Relaxed point defects in Cd4F9ClN2H8 (P21/m)

Each is one defect in a periodic cell, named by the atoms that it adds and removes. Nearby atoms may have rearranged, and its site needn't be the most stable one. Unless it was free, the lattice is the bulk crystal's, which may come from another functional.

One F vacancy (Cd16Cl4F35H32N8, charge +1), loosely relaxed in r2SCAN:
95
Lattice="-7.2204 0 5.8748 7.2073 0 5.9095 0 12.3599 0" pbc="T T T"
H -0.185 3.194 0.786
F 0.913 5.519 0.777
N -1.083 3.113 1.274
Cl -0.922 9.26 1.283
Cd -0.931 6.687 1.499
Cd -1.125 11.701 1.626
H -1.109 2.257 1.858
H -1.182 3.92 1.917
F 0.93 11.421 2.593
F -2.77 7.21 2.809
F 0.942 7.277 2.806
F 2.782 0.988 2.971
F -0.986 1.08 2.998
F -2.916 11.273 2.959
F -0.973 5.07 3.082
F 2.752 5.12 3.078
H 1.034 8.487 3.902
H 1.062 10.16 3.911
H -2.86 8.37 3.965
H 4.338 8.379 3.968
H -2.876 10.056 4.032
H 4.476 10.057 4.082
Cd 0.921 0.558 4.351
Cd -2.749 0.772 4.448
Cd 4.511 0.783 4.446
Cd -2.748 5.442 4.417
Cd 4.499 5.453 4.431
Cd 0.901 5.646 4.394
N 1.001 9.328 4.513
Cl 0.919 3.066 4.553
N -2.804 9.189 4.602
N 4.434 9.175 4.628
F -2.727 3.058 4.943
F 4.496 3.06 4.94
H 0.12 9.345 5.036
F 2.69 11.632 5.028
F -0.904 11.721 5.022
F -0.94 6.822 5.103
F -4.497 6.891 5.13
F 2.714 6.882 5.125
H -1.91 9.172 5.098
H 5.299 9.045 5.159
H 1.734 9.319 5.244
H 3.689 9.193 5.345
H -3.51 9.144 5.353
H -5.452 9.288 5.374
F -4.747 11.982 5.372
F 6.545 12.156 5.415
H -1.734 3.132 6.369
H 3.491 3.138 6.408
H 5.42 3.106 6.424
H -3.67 3.108 6.456
H -0.122 3.115 6.593
F -2.733 5.447 6.643
F -2.671 0.605 6.668
F 0.94 0.623 6.655
F 4.365 0.598 6.669
H 1.889 3.105 6.651
H -5.267 3.195 6.738
F 0.911 5.515 6.668
F 4.465 5.452 6.653
F 2.683 9.277 6.789
F -4.45 9.267 6.868
N -1.007 3.111 7.107
Cl -0.88 9.275 7.101
N -4.368 3.105 7.218
N 2.778 3.109 7.155
Cd 2.662 11.544 7.294
Cd -0.865 11.782 7.338
Cd -0.917 6.718 7.377
Cd -4.5 6.859 7.352
Cd 2.691 6.906 7.351
Cd -4.286 11.457 7.472
H -1.071 2.264 7.699
H 2.854 2.251 7.734
H -1.052 3.931 7.738
H -4.336 2.234 7.784
H 2.82 3.94 7.775
H -4.271 3.921 7.854
F -2.747 7.22 8.696
F 0.94 7.307 8.719
F 0.947 11.251 8.727
F -0.986 1.109 8.885
F 2.798 1.077 8.891
F -2.572 11.288 8.88
F -0.942 5.08 8.965
F 2.71 5.121 8.959
H 1.076 8.476 9.922
H 1.059 10.145 9.96
Cd 0.926 0.694 10.055
Cd 0.897 5.67 10.282
N 1.023 9.297 10.554
Cl 0.91 3.097 10.655
F -0.943 6.844 11.013
H 0.145 9.274 11.08

One F vacancy (Cd16Cl4F35H32N8, charge -1), loosely relaxed in r2SCAN:
95
Lattice="-7.2204 0 5.8748 7.2073 0 5.9095 0 12.3599 0" pbc="T T T"
F 0.773 0.658 0.713
H -0.127 3.043 0.735
F 0.933 5.523 0.791
N -1.016 3.073 1.242
Cd -0.901 6.731 1.495
Cd -0.964 11.755 1.507
Cl -0.928 9.197 1.562
H -1.092 2.234 1.847
H -1.043 3.906 1.86
F 0.993 7.249 2.845
F -2.807 11.368 2.85
F -2.753 7.207 2.902
F 0.899 11.319 2.855
F -0.952 5.086 3.041
F 2.765 5.126 3.035
F -1.028 1.078 3.051
F 2.797 1.058 3.167
H 1.042 8.433 3.995
H -2.801 8.451 3.988
H 4.044 9.997 4
H -2.898 10.135 3.993
Cd 4.9 0.822 4.105
H 1.139 10.099 4.091
H 4.635 8.45 4.16
Cd 0.873 0.573 4.443
Cd -2.71 5.443 4.423
Cd 4.53 5.474 4.419
Cd 0.926 5.631 4.396
Cd -2.798 0.797 4.454
Cl 0.788 3.119 4.542
N 1.051 9.236 4.648
N -2.814 9.297 4.598
N 4.444 9.323 4.677
F 4.537 3.233 4.932
F -2.671 3.141 4.97
H 5.31 9.767 5.012
F -0.904 6.817 5.12
F 2.749 6.823 5.125
F -4.477 6.85 5.122
H -1.943 9.353 5.134
F -4.623 11.787 5.077
H 0.179 9.265 5.187
F 2.443 11.542 5.205
H -3.555 9.246 5.32
F -0.995 11.891 5.295
H 1.795 9.175 5.369
H -5.572 9.113 5.452
H 3.829 9.165 5.499
H 3.481 3.144 6.327
H -1.524 3.18 6.295
F 4.549 0.59 6.383
H 5.471 3.108 6.405
H -3.669 3.098 6.534
H 1.864 3.196 6.572
F -2.866 0.8 6.704
H -5.286 3.035 6.66
F -2.706 5.486 6.664
F 0.936 5.523 6.676
F 4.508 5.492 6.683
F 0.823 0.901 6.775
F 2.771 9.099 6.825
F -4.555 9.18 6.79
H -0.201 2.405 6.998
N 2.758 3.162 7.071
Cl -0.894 9.313 7.142
N -1.057 2.948 7.196
N -4.434 3.084 7.227
Cd -4.631 11.705 7.304
Cd 2.741 11.797 7.318
Cd -0.894 6.753 7.391
Cd -4.466 6.922 7.361
Cd 2.731 6.897 7.388
Cd -0.99 11.922 7.629
H -1.673 2.31 7.708
H 2.784 2.326 7.688
H 2.842 3.999 7.679
H -0.883 3.787 7.79
H -4.443 3.944 7.816
H -4.382 2.257 7.856
F -2.996 11.105 8.607
F 1.09 11.195 8.618
F -2.701 7.241 8.744
F 0.923 7.251 8.743
F 2.764 1.166 8.878
F -0.914 5.035 8.906
F 2.756 5.11 8.928
H 1.528 9.956 9.876
H 0.837 8.454 9.977
Cd 0.609 0.497 10.137
Cd 0.925 5.613 10.292
Cl 0.991 3.073 10.513
N 1.059 9.305 10.518
H 0.212 9.813 10.826
F -0.907 6.807 10.993
F -0.775 11.166 11.103

One F vacancy (Cd16Cl4F35H32N8, atomic moments summing to 0.5 μB), loosely relaxed in r2SCAN:
95
Lattice="-7.2204 0 5.8748 7.2073 0 5.9095 0 12.3599 0" pbc="T T T"
H -0.185 3.192 0.77
F 0.908 5.516 0.784
N -1.081 3.115 1.261
Cl -0.921 9.221 1.289
Cd -0.939 6.69 1.491
Cd -1.122 11.73 1.608
H -1.106 2.26 1.849
H -1.178 3.925 1.902
F 0.926 11.396 2.607
F -2.776 7.209 2.824
F 0.935 7.275 2.812
F -2.919 11.26 2.941
F 2.77 1.01 2.976
F -0.983 1.112 3.017
F -0.98 5.068 3.067
F 2.746 5.126 3.056
H 1.022 8.483 3.905
H 1.072 10.157 3.907
H -2.859 8.37 3.972
H 4.337 8.385 3.969
H -2.88 10.058 4.036
H 4.492 10.063 4.088
Cd 0.922 0.547 4.356
Cd -2.758 0.764 4.445
Cd 4.5 0.781 4.446
Cd -2.759 5.432 4.415
Cd 4.49 5.444 4.427
Cd 0.902 5.635 4.394
Cl 0.925 3.098 4.546
N 1.001 9.327 4.512
N -2.804 9.192 4.607
N 4.443 9.179 4.631
F -2.734 3.11 4.932
F 4.497 3.115 4.931
H 0.121 9.361 5.036
F 2.693 11.6 5.026
F -0.911 11.687 5.012
F -0.945 6.808 5.088
F -4.503 6.878 5.116
F 2.71 6.876 5.113
H -1.909 9.181 5.102
H 5.305 9.037 5.161
H 1.734 9.309 5.242
H 3.698 9.204 5.35
F -4.727 11.914 5.324
H -3.508 9.146 5.362
H -5.45 9.294 5.359
F 6.521 12.078 5.367
H -3.676 3.097 6.443
H -1.739 3.141 6.355
H 3.488 3.145 6.399
H 5.418 3.104 6.415
H -0.126 3.116 6.571
H 1.888 3.096 6.64
F -2.735 5.46 6.648
F -2.677 0.667 6.661
F 0.932 0.658 6.652
F 4.369 0.66 6.666
H -5.271 3.183 6.732
F 0.911 5.524 6.674
F 4.459 5.467 6.657
F 2.683 9.24 6.783
F -4.455 9.208 6.862
N -1.008 3.118 7.089
N 2.775 3.112 7.145
Cl -0.873 9.254 7.1
N -4.37 3.103 7.209
Cd -4.497 6.87 7.344
Cd 2.694 6.917 7.345
Cd 2.676 11.566 7.273
Cd -0.887 11.807 7.313
Cd -0.924 6.717 7.374
Cd -4.287 11.462 7.456
H -1.073 2.27 7.681
H 2.856 2.254 7.726
H -1.048 3.937 7.721
H -4.336 2.234 7.783
H -4.269 3.925 7.834
H 2.809 3.945 7.764
F -2.747 7.22 8.711
F 0.939 7.304 8.73
F 0.939 11.227 8.694
F -0.982 1.138 8.887
F 2.785 1.086 8.881
F 2.704 5.122 8.939
F -2.558 11.283 8.87
F -0.943 5.074 8.951
H 1.056 8.469 9.927
H 1.046 10.139 9.946
Cd 0.926 0.659 10.066
Cd 0.897 5.652 10.283
Cl 0.913 3.102 10.639
N 1.015 9.298 10.551
F -0.945 6.833 10.998
H 0.146 9.285 11.093
